Relaxed surfaces of KLaTe4 (P4/nbm)

Miller indices refer to the conventional cell with roughly a = 7.0 Å, c = 9.0 Å. A slab's termination, or an adsorbate's site, needn't be the most stable one. Unless it was free, the lattice is the bulk crystal's, which may come from another functional.

A (001) slab (4 K, 4 La and 16 Te atoms), relaxed in r2SCAN:
24
Lattice="7.0246 0 0 0 7.0246 0 0 0 33.4649" pbc="T T F"
K 5.268 5.268 8.161
Te 4.283 0.766 10.305
Te 6.254 2.746 10.305
Te 2.746 4.283 10.305
Te 0.766 6.254 10.305
La 1.756 1.756 12.224
La 5.268 5.268 12.306
Te 6.276 0.788 14.227
Te 4.261 2.724 14.227
Te 0.788 4.261 14.227
Te 2.724 6.276 14.227
K 1.756 1.756 16.745
K 5.268 5.268 16.72
Te 4.3 0.748 19.238
Te 6.237 2.764 19.238
Te 2.764 4.3 19.238
Te 0.748 6.237 19.238
La 1.756 1.756 21.159
La 5.268 5.268 21.241
Te 6.259 0.771 23.16
Te 4.278 2.742 23.16
Te 0.771 4.278 23.16
Te 2.742 6.259 23.16
K 1.756 1.756 25.304

A (001) slab (4 K, 4 La and 16 Te atoms), relaxed in r2SCAN with the first 8 atoms held:
24
Lattice="7.0246 0 0 0 7.0246 0 0 0 30.9699" pbc="T T F"
La 1.756 1.756 12.276
La 5.268 5.268 12.276
Te 6.256 0.768 14.237
Te 4.281 2.744 14.237
Te 0.768 4.281 14.237
Te 2.744 6.256 14.237
K 1.756 1.756 16.732
K 5.268 5.268 16.732
K 1.756 1.756 8.088
K 5.268 5.268 8.088
Te 4.256 0.744 10.268
Te 6.281 2.769 10.268
Te 2.769 4.256 10.268
Te 0.744 6.281 10.268
Te 4.28 0.768 19.12
Te 6.257 2.745 19.12
Te 2.745 4.28 19.12
Te 0.768 6.257 19.12
La 1.756 1.756 21.171
La 5.268 5.268 21.171
Te 6.251 0.773 23.098
Te 4.286 2.739 23.098
Te 0.773 4.286 23.098
Te 2.739 6.251 23.098

A (111) slab (6 K, 6 La and 24 Te atoms), relaxed in r2SCAN with the first 14 atoms held:
36
Lattice="9.9343 0 0 4.9672 10.2031 0 0 0 28.6564" pbc="T T F"
K 4.967 4.158 12.159
K 9.934 4.158 12.159
Te 7.451 6.866 12.424
Te 1.086 0.769 13.114
Te 3.881 0.769 13.114
Te 7.451 0.089 14.334
Te 12.418 5.808 14.322
La 4.967 8.05 14.328
La 9.934 8.05 14.328
Te 6.054 5.128 15.543
Te 8.848 5.128 15.543
Te 7.451 9.235 16.232
K 4.967 1.74 16.498
K 9.934 1.74 16.498
Te 8.288 2.135 7.842
Te 12.557 9.674 7.987
K 4.561 6.216 8.159
Te 5.582 2.899 8.625
Te 2.461 2.327 9.511
Te 7.366 8.157 9.907
La 4.87 0.196 10.07
La 9.968 0.295 10.082
Te 10.995 7.493 11.206
Te 3.846 7.566 11.26
Te 7.402 1.457 11.87
Te 2.533 4.44 16.786
Te 11.056 8.535 17.396
Te 13.841 8.607 17.45
La 9.901 5.603 18.575
La 5.064 5.701 18.587
Te 7.536 7.943 18.749
Te 7.474 3.57 19.146
Te 4.352 2.999 20.031
K 10.34 9.884 20.498
Te 12.278 6.427 20.67
Te 11.581 3.762 20.815

A (101) slab (4 K, 4 La and 16 Te atoms), relaxed in r2SCAN with the first 8 atoms held:
24
Lattice="7.0246 0 0 0 11.348 0 0 0 26.3436" pbc="T T F"
Te 4.281 0.216 11.455
Te 0.768 6.309 11.785
Te 6.256 10.341 13.007
Te 2.744 5.086 13.337
K 1.756 1.564 13.775
La 5.268 7.238 13.775
Te 2.744 9.39 14.213
Te 6.256 4.135 14.544
Te 2.429 9.535 7.782
K 2.004 5.965 8.341
La 4.946 11.169 8.419
Te 2.821 2.35 8.537
Te 6.38 8.328 8.983
Te 0.663 1.289 9.99
Te 4.325 7.256 10.614
La 1.746 9.417 10.953
K 5.192 3.716 11.069
Te 0.723 8.255 15.783
La 1.796 5.176 16.445
K 5.032 10.932 16.596
Te 4.711 3.505 16.939
Te 4.314 7.345 17.013
Te 2.24 2.046 17.098
Te 6.239 5.882 18.398

A (310) slab (10 K, 10 La and 40 Te atoms), relaxed in r2SCAN:
60
Lattice="8.9124 0 0 0 22.2138 0 0 0 25.4973" pbc="T T F"
Te 3.799 10.69 7.296
Te 5.113 21.797 7.296
Te 6.21 5.152 7.928
Te 2.703 16.259 7.928
Te 6.384 10.469 8.187
Te 2.528 21.576 8.187
K 8.803 7.484 8.58
K 0.109 18.591 8.58
La 4.578 7.788 8.695
La 4.334 18.894 8.695
Te 2.407 3.099 8.786
Te 6.505 14.205 8.786
Te 2.444 5.628 9.965
Te 6.469 16.734 9.965
Te 2.494 9.549 10.342
Te 6.419 20.656 10.342
La 4.321 1.098 10.447
Te 6.265 3.916 10.432
La 4.591 12.205 10.447
Te 2.648 15.023 10.432
K 8.833 1.297 10.52
K 0.079 12.404 10.52
Te 6.444 7.595 11.266
Te 2.468 18.702 11.266
Te 6.4 10.147 12.375
Te 2.513 21.254 12.375
Te 2.387 2.777 12.586
Te 6.525 13.884 12.586
K 0.008 5.553 12.749
La 4.302 5.553 12.749
La 4.611 16.66 12.749
K 8.905 16.66 12.749
Te 2.387 8.329 12.912
Te 6.525 19.436 12.912
Te 6.4 0.96 13.122
Te 2.513 12.066 13.122
Te 6.444 3.512 14.231
Te 2.468 14.619 14.231
K 8.833 9.809 14.977
La 4.321 10.009 15.05
K 0.079 20.916 14.977
La 4.591 21.116 15.05
Te 6.265 7.191 15.065
Te 2.648 18.298 15.065
Te 2.494 1.558 15.155
Te 6.419 12.665 15.155
Te 2.444 5.479 15.533
Te 6.469 16.586 15.533
Te 2.407 8.008 16.711
Te 6.505 19.115 16.711
La 4.578 3.319 16.802
La 4.334 14.426 16.802
K 8.803 3.623 16.918
K 0.109 14.73 16.918
Te 6.384 0.638 17.31
Te 2.528 11.745 17.31
Te 6.21 5.955 17.569
Te 2.703 17.062 17.569
Te 3.799 0.417 18.201
Te 5.113 11.524 18.201
